Relaxed structures from a DFT study of these cases:
- MoO2Cl2 adsorbed on a full inhibitor layer of ethanol (bound by EtOH + OH* → C2H5O* + H2O; 4.7 per nm²) on amorphous Ta2O5 with 4.7 OH per nm²
- the reaction [C2H5O]* + MoO2Cl2 → Cl* + [C2H5O]MoO2Cl at a full inhibitor layer of ethanol (bound by EtOH + OH* → C2H5O* + H2O; 4.7 per nm²) on amorphous Ta2O5 with 4.7 OH per nm²
- MoO2Cl2 adsorbed on a full inhibitor layer of ethanol (bound by EtOH + OH* → C2H5O* + H2O; 4.7 per nm²), less one molecule per cell, on amorphous Ta2O5 with 4.7 OH per nm²
- the reaction O-H* + MoO2Cl2 → O-MoO2Cl* + HCl at a full inhibitor layer of ethanol (bound by EtOH + OH* → C2H5O* + H2O; 4.7 per nm²), less one molecule per cell, on amorphous Ta2O5 with 4.7 OH per nm²
- the reaction O-H* + MoO2Cl2 → O-MoOCl2(OH)* at a full inhibitor layer of ethanol (bound by EtOH + OH* → C2H5O* + H2O; 4.7 per nm²), less one molecule per cell, on amorphous Ta2O5 with 4.7 OH per nm²
- the reaction [C2H5O]* + MoO2Cl2 → Cl* + [C2H5O]MoO2Cl at a full inhibitor layer of ethanol (bound by EtOH + OH* → C2H5O* + H2O; 4.7 per nm²), less one molecule per cell, on amorphous Ta2O5 with 4.7 OH per nm²

They can include metastable forms and reference structures, such as a clean host or a free molecule. Learned potentials proposed many of the starting structures, and made any amorphous part.

A slab (C12Cl2H36MoO68Ta24), relaxed in r2SCAN+rVV10 with the first 49 atoms held:
143
Lattice="11.1278 0 0 -0.443 11.4116 0 0 0 30" pbc="T T F"
H 3.724 9.519 6
H 2.882 7.387 6.176
O 2.842 9.295 6.318
O 2.924 6.495 6.567
H 0.595 9.244 6.573
H 1.854 0.684 7.546
O 0.745 9.534 7.479
H 6.773 5.905 7.679
O 9.882 7.999 7.74
O 7.698 6.181 7.752
O 4.599 10.291 7.785
O 2.536 0.328 8.125
O 4.84 5.154 8.054
Ta 2.679 9.712 8.248
Ta 3.183 6.081 8.387
O 7.596 0.341 8.471
O 9.711 10.951 8.577
H 5.228 4.593 8.747
O 1.61 5.16 8.701
O 10.525 2.332 8.774
O 10.202 5.142 8.752
Ta 9.133 6.652 8.841
O 3.209 7.957 8.753
Ta 5.841 0.005 9.033
O 1.934 2.64 8.963
Ta 10.502 9.309 9.037
O 4.866 1.625 9.154
Ta 9.224 1.087 9.33
Ta 0.371 3.85 9.551
O 7.918 2.576 9.663
O 1.227 9.525 9.707
Ta 3.028 1.444 9.814
O 8.508 8.423 9.819
O 3.427 10.754 9.916
O -0.254 7.551 10.129
O 3.652 5.793 10.381
O 8.093 5.995 10.474
O 5.946 4.169 10.618
O 5.814 10.594 10.649
Ta 7.89 4.029 10.814
O 9.86 3.814 10.904
O 9.649 0.663 11.041
O 5.704 8.032 10.97
O 10.435 9.963 11.014
O 1.763 1.004 11.234
O 3.557 2.826 11.165
O 1.224 3.877 11.188
Ta 7.494 7.897 11.373
O 2.809 8.551 11.393
Ta 4.324 4.616 11.552
Ta 0.816 8.4 11.56
Ta 4.376 9.516 11.627
Ta -0.198 11.391 12.212
O 1.248 6.739 12.4
O 7.711 9.405 12.457
O 3.778 11.21 12.522
O -0.034 2.013 12.564
O 8.013 3.492 12.564
Ta 1.958 2.716 12.716
O 0.998 9.975 12.727
O 10.244 8.088 12.775
Ta 10.05 3.59 12.938
O 2.919 4.604 12.948
O 5.376 5.556 12.859
O 9.931 5.434 13.036
O 7.716 6.835 13.012
O 4.821 9.009 13.379
O 3.582 2.303 13.693
O 9.687 11.12 13.669
O 1.652 0.871 13.785
O 0.757 3.916 13.804
Ta 3.504 0.388 14.1
Ta 1.735 5.832 14.061
Ta 9.661 7.013 14.136
Ta 8.191 10.165 14.165
Ta 6.517 5.946 14.292
O 2.974 7.252 14.29
O 6.644 11.239 14.28
O 9.347 3.154 14.701
O 6.394 4.158 15.007
O 0.164 6.614 14.982
O 8.645 8.501 14.962
O 2.95 10.098 15.023
O 8.315 5.715 15.217
Ta 4.031 8.528 15.187
O 5.598 7.167 15.265
H 4.143 3.953 15.426
O 4.848 0.815 15.509
O 2.419 5.012 15.64
Ta 8.026 3.732 15.872
H -0.267 10.453 15.909
Ta 6.524 0.271 16.119
O 8.102 10.837 16.144
C 3.552 4.414 16.221
H 10.846 0.697 16.301
O 7.437 2.017 16.261
H 10.975 3.245 16.38
O 5.456 9.701 16.378
H 4.158 5.196 16.698
C 10.455 11.092 16.696
H 2.51 2.614 16.761
O 3.323 7.968 16.829
C 3.164 3.355 17.23
C 9.092 10.618 17.157
H 1.961 6.547 17.345
H 6.011 7.942 17.294
H 0.794 8.724 17.314
C 10.801 3.673 17.368
O 9.431 4.215 17.357
H 9.121 9.548 17.392
H 0.358 4.511 17.491
O 9.718 7.047 17.523
H 0.026 11.072 17.534
H 4.057 2.834 17.581
C 5.966 8.995 17.559
H 6.987 9.332 17.718
C 2.439 7.431 17.781
O 6.457 0.401 18.008
Cl 6.849 4.801 17.978
H 2.648 3.787 18.091
H 8.77 11.159 18.051
C 1.397 8.453 18.18
H 10.171 1.863 18.331
H 0.774 2.193 18.442
C 10.913 2.651 18.47
Mo 9.049 5.881 18.529
H 4.179 9.714 18.534
H 3.026 7.108 18.649
H 1.867 9.353 18.581
C 5.108 9.215 18.802
H 7.691 1.779 18.87
H 0.737 8.032 18.94
C 6.985 0.99 19.168
H 4.858 8.26 19.265
H 10.772 3.108 19.448
H 5.353 2.357 19.49
H 5.618 9.827 19.543
O 10.238 5.448 19.64
H 7.547 0.231 19.728
Cl 7.727 7.175 19.895
C 5.88 1.568 20.026
H 5.162 0.792 20.299
H 6.298 1.993 20.941

A slab (C12H36O66Ta24), relaxed in r2SCAN+rVV10 with the first 49 atoms held:
138
Lattice="11.1278 0 0 -0.443 11.4116 0 0 0 27.5" pbc="T T F"
H 3.724 9.519 6
H 2.882 7.387 6.176
O 2.842 9.295 6.318
O 2.924 6.495 6.567
H 0.595 9.244 6.573
H 1.854 0.684 7.546
O 0.745 9.534 7.479
H 6.773 5.905 7.679
O 9.882 7.999 7.74
O 7.698 6.181 7.752
O 4.599 10.291 7.785
O 2.536 0.328 8.125
O 4.84 5.154 8.054
Ta 2.679 9.712 8.248
Ta 3.183 6.081 8.387
O 7.596 0.341 8.471
O 9.711 10.951 8.577
H 5.228 4.593 8.747
O 1.61 5.16 8.701
O 10.525 2.332 8.774
O 10.202 5.142 8.752
Ta 9.133 6.652 8.841
O 3.209 7.957 8.753
Ta 5.841 0.005 9.033
O 1.934 2.64 8.963
Ta 10.502 9.309 9.037
O 4.866 1.625 9.154
Ta 9.224 1.087 9.33
Ta 0.371 3.85 9.551
O 7.918 2.576 9.663
O 1.227 9.525 9.707
Ta 3.028 1.444 9.814
O 8.508 8.423 9.819
O 3.427 10.754 9.916
O -0.254 7.551 10.129
O 3.652 5.793 10.381
O 8.093 5.995 10.474
O 5.946 4.169 10.618
O 5.814 10.594 10.649
Ta 7.89 4.029 10.814
O 9.86 3.814 10.904
O 9.649 0.663 11.041
O 5.704 8.032 10.97
O 10.435 9.963 11.014
O 1.763 1.004 11.234
O 3.557 2.826 11.165
O 1.224 3.877 11.188
Ta 7.494 7.897 11.373
O 2.809 8.551 11.393
Ta 4.326 4.617 11.553
Ta 0.816 8.402 11.559
Ta 4.372 9.519 11.622
Ta -0.209 11.392 12.216
O 1.245 6.744 12.412
O -0.041 2.016 12.545
O 7.726 9.401 12.462
O 3.767 11.216 12.506
O 8.011 3.52 12.588
Ta 1.953 2.716 12.704
O 1.002 9.982 12.722
O 10.24 8.107 12.757
Ta 10.073 3.6 12.942
O 2.922 4.609 12.936
O 5.37 5.547 12.882
O 9.955 5.451 12.969
O 7.701 6.84 13.008
O 4.792 9.021 13.379
O 3.565 2.3 13.687
O 9.689 11.11 13.69
O 1.622 0.878 13.78
O 0.773 3.924 13.79
Ta 3.47 0.382 14.079
Ta 1.768 5.833 14.064
Ta 9.667 6.994 14.089
Ta 8.198 10.133 14.18
Ta 6.474 5.986 14.325
O 2.983 7.259 14.295
O 6.599 11.133 14.263
O 9.442 3.184 14.72
O 0.154 6.602 14.966
O 8.67 8.476 14.98
O 2.908 10.098 15.011
O 8.324 5.679 15.137
Ta 4.017 8.558 15.194
O 6.247 4.339 15.261
O 5.618 7.269 15.28
O 4.791 0.802 15.491
O 2.426 5.005 15.636
Ta 8.008 3.731 15.784
H 3.908 3.628 15.869
O 7.335 2.007 16.039
Ta 6.484 0.27 16.07
H 11.078 0.255 16.067
H 1.661 2.495 16.075
O 8.053 10.84 16.149
C 3.091 4.071 16.446
H 0.711 8.858 16.503
O 5.372 9.724 16.457
O 3.229 7.992 16.812
C 2.136 2.993 16.924
C 10.551 0.388 17.014
H 10.124 1.393 17.024
H 10.442 5.053 17.162
H 1.717 6.673 17.171
H 9.447 9.745 17.18
C 9.025 10.755 17.195
H 3.53 4.604 17.3
H 5.914 7.956 17.367
H 2.679 2.245 17.508
H 1.345 3.418 17.547
O 8.603 4.154 17.515
C 1.044 8.694 17.53
C 2.108 7.615 17.57
C 5.898 9.014 17.622
H 0.15 0.312 17.826
H 6.931 9.334 17.757
C 9.641 5.064 17.912
H 9.214 6.072 17.927
H 1.432 9.637 17.92
O 6.495 0.493 17.965
H 0.185 8.39 18.133
H 8.505 10.897 18.147
H 5.721 3.028 18.194
H 7.891 1.848 18.616
H 2.438 7.434 18.601
H 4.043 9.004 18.716
C 6.937 1.413 18.936
C 5.09 9.243 18.881
C 5.906 2.506 19.135
H 10.577 3.653 19.238
H 5.17 10.269 19.229
C 10.165 4.663 19.269
H 4.961 2.083 19.483
H -0.171 5.348 19.578
H 5.473 8.576 19.659
H 7.11 0.871 19.874
H 6.257 3.233 19.871
H 9.369 4.691 20.015

A slab (C12Cl2H36MoO68Ta24), relaxed in r2SCAN+rVV10 with the first 49 atoms held:
143
Lattice="11.1278 0 0 -0.443 11.4116 0 0 0 30" pbc="T T F"
H 3.724 9.519 6
H 2.882 7.387 6.176
O 2.842 9.295 6.318
O 2.924 6.495 6.567
H 0.595 9.244 6.573
H 1.854 0.684 7.546
O 0.745 9.534 7.479
H 6.773 5.905 7.679
O 9.882 7.999 7.74
O 7.698 6.181 7.752
O 4.599 10.291 7.785
O 2.536 0.328 8.125
O 4.84 5.154 8.054
Ta 2.679 9.712 8.248
Ta 3.183 6.081 8.387
O 7.596 0.341 8.471
O 9.711 10.951 8.577
H 5.228 4.593 8.747
O 1.61 5.16 8.701
O 10.525 2.332 8.774
O 10.202 5.142 8.752
Ta 9.133 6.652 8.841
O 3.209 7.957 8.753
Ta 5.841 0.005 9.033
O 1.934 2.64 8.963
Ta 10.502 9.309 9.037
O 4.866 1.625 9.154
Ta 9.224 1.087 9.33
Ta 0.371 3.85 9.551
O 7.918 2.576 9.663
O 1.227 9.525 9.707
Ta 3.028 1.444 9.814
O 8.508 8.423 9.819
O 3.427 10.754 9.916
O -0.254 7.551 10.129
O 3.652 5.793 10.381
O 8.093 5.995 10.474
O 5.946 4.169 10.618
O 5.814 10.594 10.649
Ta 7.89 4.029 10.814
O 9.86 3.814 10.904
O 9.649 0.663 11.041
O 5.704 8.032 10.97
O 10.435 9.963 11.014
O 1.763 1.004 11.234
O 3.557 2.826 11.165
O 1.224 3.877 11.188
Ta 7.494 7.897 11.373
O 2.809 8.551 11.393
Ta 4.324 4.616 11.552
Ta 0.815 8.4 11.56
Ta 4.376 9.516 11.627
Ta -0.198 11.391 12.211
O 1.248 6.74 12.402
O 7.709 9.406 12.457
O 3.777 11.209 12.523
O -0.034 2.014 12.563
O 8.013 3.491 12.564
Ta 1.958 2.716 12.716
O 0.997 9.975 12.728
O 10.243 8.086 12.774
Ta 10.05 3.59 12.938
O 2.92 4.603 12.948
O 5.375 5.557 12.859
O 9.93 5.434 13.036
O 7.716 6.836 13.013
O 4.821 9.007 13.378
O 3.581 2.302 13.692
O 9.685 11.12 13.667
O 1.651 0.871 13.785
O 0.757 3.917 13.804
Ta 3.501 0.386 14.1
Ta 1.735 5.831 14.063
Ta 9.661 7.014 14.137
Ta 8.189 10.167 14.164
Ta 6.517 5.946 14.293
O 2.976 7.249 14.294
O 6.642 11.243 14.277
O 9.347 3.156 14.703
O 6.394 4.16 15.008
O 0.163 6.614 14.981
O 8.646 8.504 14.961
O 2.951 10.096 15.023
O 8.314 5.718 15.219
Ta 4.034 8.526 15.187
O 5.6 7.166 15.269
H 4.144 3.953 15.443
O 4.843 0.815 15.511
O 2.417 5.011 15.642
Ta 8.027 3.733 15.874
H -0.259 10.503 15.897
Ta 6.522 0.274 16.116
O 8.101 10.84 16.141
C 3.552 4.425 16.231
H 10.817 0.736 16.287
O 7.435 2.019 16.262
H 10.981 3.262 16.386
O 5.459 9.701 16.372
H 4.157 5.217 16.694
C 10.451 11.133 16.684
H 2.525 2.625 16.801
O 3.324 7.968 16.83
C 9.099 10.631 17.148
H 0.812 8.82 17.246
C 3.17 3.381 17.258
H 1.89 6.603 17.303
H 6.057 7.957 17.294
C 10.798 3.683 17.376
O 9.424 4.214 17.362
H 9.147 9.56 17.376
H 0.347 4.527 17.508
O 9.739 7.032 17.54
H 0.024 11.131 17.521
H 4.068 2.876 17.622
C 5.975 9.009 17.558
H 6.983 9.379 17.729
C 2.391 7.465 17.756
O 6.457 0.399 18.007
Cl 6.842 4.799 17.98
H 8.771 11.16 18.048
H 2.648 3.825 18.11
C 1.384 8.53 18.128
H 10.172 1.867 18.33
H 0.774 2.2 18.443
C 10.912 2.656 18.473
Mo 9.037 5.877 18.539
H 1.883 9.412 18.533
H 4.249 9.846 18.55
H 2.939 7.114 18.638
C 5.098 9.21 18.792
H 7.69 1.779 18.867
H 0.689 8.142 18.875
C 7 0.977 19.165
H 4.719 8.259 19.161
H 5.36 2.321 19.539
H 10.769 3.107 19.455
H 5.654 9.688 19.597
H 7.582 0.216 19.702
O 10.202 5.43 19.67
Cl 7.707 7.187 19.881
C 5.905 1.529 20.053
H 5.202 0.741 20.326
H 6.336 1.945 20.966

A slab (C10ClH31O65Ta24), relaxed in r2SCAN+rVV10 with the first 49 atoms held:
131
Lattice="11.1278 0 0 -0.443 11.4116 0 0 0 30" pbc="T T F"
H 3.724 9.519 6
H 2.882 7.387 6.176
O 2.842 9.295 6.318
O 2.924 6.495 6.567
H 0.595 9.244 6.573
H 1.854 0.684 7.546
O 0.745 9.534 7.479
H 6.773 5.905 7.679
O 9.882 7.999 7.74
O 7.698 6.181 7.752
O 4.599 10.291 7.785
O 2.536 0.328 8.125
O 4.84 5.154 8.054
Ta 2.679 9.712 8.248
Ta 3.183 6.081 8.387
O 7.596 0.341 8.471
O 9.711 10.951 8.577
H 5.228 4.593 8.747
O 1.61 5.16 8.701
O 10.525 2.332 8.774
O 10.202 5.142 8.752
Ta 9.133 6.652 8.841
O 3.209 7.957 8.753
Ta 5.841 0.005 9.033
O 1.934 2.64 8.963
Ta 10.502 9.309 9.037
O 4.866 1.625 9.154
Ta 9.224 1.087 9.33
Ta 0.371 3.85 9.551
O 7.918 2.576 9.663
O 1.227 9.525 9.707
Ta 3.028 1.444 9.814
O 8.508 8.423 9.819
O 3.427 10.754 9.916
O -0.254 7.551 10.129
O 3.652 5.793 10.381
O 8.093 5.995 10.474
O 5.946 4.169 10.618
O 5.814 10.594 10.649
Ta 7.89 4.029 10.814
O 9.86 3.814 10.904
O 9.649 0.663 11.041
O 5.704 8.032 10.97
O 10.435 9.963 11.014
O 1.763 1.004 11.234
O 3.557 2.826 11.165
O 1.224 3.877 11.188
Ta 7.494 7.897 11.373
O 2.809 8.551 11.393
Ta 4.323 4.611 11.55
Ta 0.816 8.398 11.56
Ta 4.372 9.521 11.621
Ta -0.203 11.39 12.214
O 1.24 6.741 12.406
O 7.723 9.402 12.46
O 3.769 11.221 12.506
O -0.044 2.016 12.554
O 8.011 3.512 12.583
Ta 1.949 2.72 12.708
O 0.999 9.977 12.725
O 10.232 8.101 12.756
Ta 10.065 3.6 12.944
O 2.916 4.612 12.93
O 5.373 5.523 12.888
O 9.94 5.448 12.986
O 7.694 6.839 13.012
O 4.804 9.027 13.376
O 3.566 2.312 13.692
O 9.694 11.109 13.687
O 1.632 0.877 13.777
O 0.765 3.927 13.791
Ta 3.483 0.393 14.08
Ta 1.775 5.84 14.065
Ta 9.67 7.001 14.102
Ta 8.199 10.143 14.176
Ta 6.484 5.973 14.318
O 2.985 7.271 14.276
O 6.613 11.166 14.261
O 9.412 3.191 14.732
O 0.163 6.619 14.959
O 8.663 8.484 14.978
O 2.927 10.109 15.009
O 6.285 4.29 15.235
O 8.32 5.684 15.156
Ta 4.024 8.56 15.19
O 5.606 7.236 15.272
O 4.813 0.812 15.491
O 2.44 5.015 15.626
Ta 8.015 3.746 15.82
H 3.912 3.644 15.935
H 11.114 0.212 16.04
Ta 6.499 0.273 16.078
O 7.368 2.024 16.084
H 1.682 2.493 16.083
O 8.068 10.853 16.143
O 5.406 9.709 16.424
C 3.075 4.096 16.477
H 0.737 8.951 16.486
O 3.224 7.999 16.797
C 2.103 3.025 16.938
C 10.591 0.367 16.986
H 10.185 1.38 16.987
H 1.665 6.73 17.139
H 9.446 9.738 17.175
C 9.047 10.758 17.184
H 3.482 4.646 17.336
H 6.066 7.959 17.3
H 1.275 3.463 17.5
C 2.085 7.653 17.548
C 1.063 8.77 17.512
H 2.621 2.305 17.577
C 5.973 9.007 17.58
H 6.979 9.395 17.726
H 0.19 0.288 17.798
H 1.485 9.696 17.906
O 6.475 0.462 17.963
Cl 8.686 4.272 17.964
H 0.194 8.492 18.113
H 8.538 10.918 18.139
H 5.71 2.938 18.535
H 2.403 7.452 18.579
H 4.183 8.687 18.746
H 7.867 1.693 18.817
C 5.156 9.155 18.845
C 6.906 1.228 19.062
H 5.025 10.199 19.115
C 5.875 2.286 19.396
H 4.924 1.823 19.663
H 5.695 8.654 19.654
H 7.062 0.556 19.915
H 6.214 2.899 20.233

A slab (C10Cl2H32MoO68Ta24), relaxed in r2SCAN+rVV10 with the first 49 atoms held:
137
Lattice="11.1278 0 0 -0.443 11.4116 0 0 0 27.5" pbc="T T F"
H 3.724 9.519 6
H 2.882 7.387 6.176
O 2.842 9.295 6.318
O 2.924 6.495 6.567
H 0.595 9.244 6.573
H 1.854 0.684 7.546
O 0.745 9.534 7.479
H 6.773 5.905 7.679
O 9.882 7.999 7.74
O 7.698 6.181 7.752
O 4.599 10.291 7.785
O 2.536 0.328 8.125
O 4.84 5.154 8.054
Ta 2.679 9.712 8.248
Ta 3.183 6.081 8.387
O 7.596 0.341 8.471
O 9.711 10.951 8.577
H 5.228 4.593 8.747
O 1.61 5.16 8.701
O 10.525 2.332 8.774
O 10.202 5.142 8.752
Ta 9.133 6.652 8.841
O 3.209 7.957 8.753
Ta 5.841 0.005 9.033
O 1.934 2.64 8.963
Ta 10.502 9.309 9.037
O 4.866 1.625 9.154
Ta 9.224 1.087 9.33
Ta 0.371 3.85 9.551
O 7.918 2.576 9.663
O 1.227 9.525 9.707
Ta 3.028 1.444 9.814
O 8.508 8.423 9.819
O 3.427 10.754 9.916
O -0.254 7.551 10.129
O 3.652 5.793 10.381
O 8.093 5.995 10.474
O 5.946 4.169 10.618
O 5.814 10.594 10.649
Ta 7.89 4.029 10.814
O 9.86 3.814 10.904
O 9.649 0.663 11.041
O 5.704 8.032 10.97
O 10.435 9.963 11.014
O 1.763 1.004 11.234
O 3.557 2.826 11.165
O 1.224 3.877 11.188
Ta 7.494 7.897 11.373
O 2.809 8.551 11.393
Ta 4.323 4.621 11.558
Ta 0.782 8.392 11.581
Ta 4.373 9.493 11.579
Ta -0.212 11.394 12.217
O 1.273 6.796 12.511
O 7.674 9.411 12.461
O -0.05 2.014 12.568
O 7.989 3.479 12.562
O 3.816 11.091 12.585
Ta 1.932 2.724 12.699
O 10.178 8.063 12.689
O 0.985 9.967 12.733
O 5.331 5.644 12.83
Ta 9.994 3.571 13.006
O 2.927 4.595 12.992
O 9.924 5.411 13.039
O 7.686 6.822 12.995
O 4.851 8.83 13.364
O 3.612 2.244 13.606
O 9.684 11.1 13.673
O 1.642 0.863 13.795
O 0.751 3.908 13.782
Ta 3.5 0.402 14.101
Ta 1.732 5.797 14.141
Ta 9.623 7.028 14.107
Ta 8.145 10.21 14.161
O 6.672 11.385 14.208
Ta 6.509 5.859 14.279
O 3.007 7.118 14.61
O 9.319 3.202 14.77
O 6.406 4.119 14.883
O 0.121 6.692 14.947
O 8.64 8.535 14.937
O 2.959 10.003 15.031
Ta 4.126 8.575 15.1
O 8.319 5.734 15.168
O 4.811 0.79 15.482
O 5.603 6.934 15.524
O 1.977 4.917 15.795
H 1.804 2.143 15.906
O 5.621 9.666 15.932
Ta 8.041 3.849 16.011
H 0.018 0.06 16.123
Ta 6.569 0.402 16.077
O 8.061 10.924 16.128
O 7.31 2.125 16.384
H 1.33 8.821 16.485
H 3.234 2.816 16.735
H 0.399 3.973 16.679
H 6.112 9.192 16.661
C 2.15 2.712 16.772
C 1.484 4.074 16.803
C 10.615 0.239 17.061
H 10.296 1.284 17.077
O 3.945 7.859 17.121
H 9.295 9.67 17.186
C 8.99 10.719 17.21
O 4.085 5.198 17.335
O 6.719 5.167 17.262
H 2.246 6.72 17.4
O 9.15 4.115 17.488
Mo 5.368 6.254 17.545
C 1.683 8.797 17.516
H -0.195 6.12 17.637
H 1.877 2.153 17.67
H 9.296 6.808 17.66
H 1.676 4.553 17.771
C 2.656 7.666 17.764
H 2.121 9.765 17.763
H 0.184 0.077 17.887
O 6.204 0.078 17.882
Cl 6.972 8.156 18.042
H 8.45 10.894 18.143
C 10.028 6.238 18.234
H 0.815 8.639 18.16
H 3.632 0.45 18.343
H 4.697 9.851 18.498
C 9.456 4.896 18.633
H 2.856 7.565 18.834
C 5 10.831 18.877
H 10.268 6.809 19.134
C 4.241 0.269 19.231
H 10.17 4.319 19.229
H 8.54 5.021 19.218
H 4.55 1.234 19.635
H 5.645 10.664 19.743
Cl 5.105 6.277 19.836
H 3.186 11.169 19.977

A slab (C10Cl2H32MoO68Ta24), relaxed in r2SCAN+rVV10 with the first 49 atoms held:
137
Lattice="11.1278 0 0 -0.443 11.4116 0 0 0 27.5" pbc="T T F"
H 3.724 9.519 6
H 2.882 7.387 6.176
O 2.842 9.295 6.318
O 2.924 6.495 6.567
H 0.595 9.244 6.573
H 1.854 0.684 7.546
O 0.745 9.534 7.479
H 6.773 5.905 7.679
O 9.882 7.999 7.74
O 7.698 6.181 7.752
O 4.599 10.291 7.785
O 2.536 0.328 8.125
O 4.84 5.154 8.054
Ta 2.679 9.712 8.248
Ta 3.183 6.081 8.387
O 7.596 0.341 8.471
O 9.711 10.951 8.577
H 5.228 4.593 8.747
O 1.61 5.16 8.701
O 10.525 2.332 8.774
O 10.202 5.142 8.752
Ta 9.133 6.652 8.841
O 3.209 7.957 8.753
Ta 5.841 0.005 9.033
O 1.934 2.64 8.963
Ta 10.502 9.309 9.037
O 4.866 1.625 9.154
Ta 9.224 1.087 9.33
Ta 0.371 3.85 9.551
O 7.918 2.576 9.663
O 1.227 9.525 9.707
Ta 3.028 1.444 9.814
O 8.508 8.423 9.819
O 3.427 10.754 9.916
O -0.254 7.551 10.129
O 3.652 5.793 10.381
O 8.093 5.995 10.474
O 5.946 4.169 10.618
O 5.814 10.594 10.649
Ta 7.89 4.029 10.814
O 9.86 3.814 10.904
O 9.649 0.663 11.041
O 5.704 8.032 10.97
O 10.435 9.963 11.014
O 1.763 1.004 11.234
O 3.557 2.826 11.165
O 1.224 3.877 11.188
Ta 7.494 7.897 11.373
O 2.809 8.551 11.393
Ta 4.32 4.615 11.555
Ta 0.819 8.399 11.558
Ta 4.375 9.522 11.611
Ta -0.192 11.392 12.207
O 1.248 6.748 12.424
O 7.722 9.401 12.459
O 3.78 11.216 12.501
O -0.053 2.015 12.567
O 8.001 3.469 12.564
Ta 1.94 2.726 12.714
O 1.006 9.975 12.715
O 10.234 8.083 12.754
O 2.907 4.614 12.948
O 5.361 5.57 12.861
Ta 10.015 3.571 12.97
O 9.902 5.418 13.034
O 7.701 6.837 13.022
O 4.837 9.019 13.36
O 3.564 2.314 13.677
O 9.734 11.092 13.694
O 1.64 0.876 13.775
O 0.739 3.92 13.808
Ta 3.495 0.392 14.076
Ta 1.72 5.819 14.08
Ta 9.641 7.015 14.109
Ta 8.212 10.175 14.162
O 6.723 11.345 14.191
Ta 6.492 5.947 14.306
O 2.955 7.241 14.341
O 9.326 3.184 14.752
O 6.372 4.167 15.01
O 0.131 6.607 14.978
O 8.663 8.503 14.968
O 2.94 10.101 14.983
Ta 4.039 8.537 15.147
O 8.298 5.726 15.249
O 5.567 7.135 15.307
O 4.851 0.847 15.446
H 4.118 3.911 15.502
O 2.404 5 15.655
Ta 8 3.798 15.92
Ta 6.562 0.353 16.009
O 5.564 9.734 16.052
O 8.107 10.87 16.109
O 7.386 2.054 16.335
C 3.481 4.339 16.279
H 10.994 0.487 16.398
H -0.072 4.099 16.405
H 2.358 2.537 16.643
H 4.07 5.077 16.841
O 3.465 8.181 16.904
H 5.809 9.351 16.903
H 9.516 9.692 17.027
C 3 3.23 17.195
H 0.849 8.415 17.163
C 8.996 10.638 17.204
C 10.415 0.379 17.319
H 1.545 10.031 17.325
H 9.88 1.314 17.499
O 9.32 4.159 17.494
C 10.775 4.233 17.451
H 10.722 6.375 17.526
H 3.859 2.67 17.571
O 6.987 4.515 17.692
H 1.187 5.665 17.722
C 1.428 9.067 17.82
O 6.429 0.088 17.916
H 0.028 3.384 18.023
H 2.441 3.619 18.048
C 0.136 5.552 17.99
H 11.104 0.21 18.149
C 2.783 8.446 18.102
H 8.396 10.53 18.112
H 2.674 7.503 18.649
H 3.398 9.117 18.715
H 0.877 9.208 18.753
H 7.866 1.155 18.932
C 6.807 0.882 19.026
H 6.225 1.813 19.013
Mo 8.053 4.666 19.091
H 0.032 5.617 19.074
O 8.486 6.265 19.28
Cl 9.545 3.322 20.239
C 6.573 0.137 20.321
H 6.713 10.626 20.345
H 5.076 11.294 20.432
Cl 6.471 4.362 20.701
H 6.871 0.758 21.169
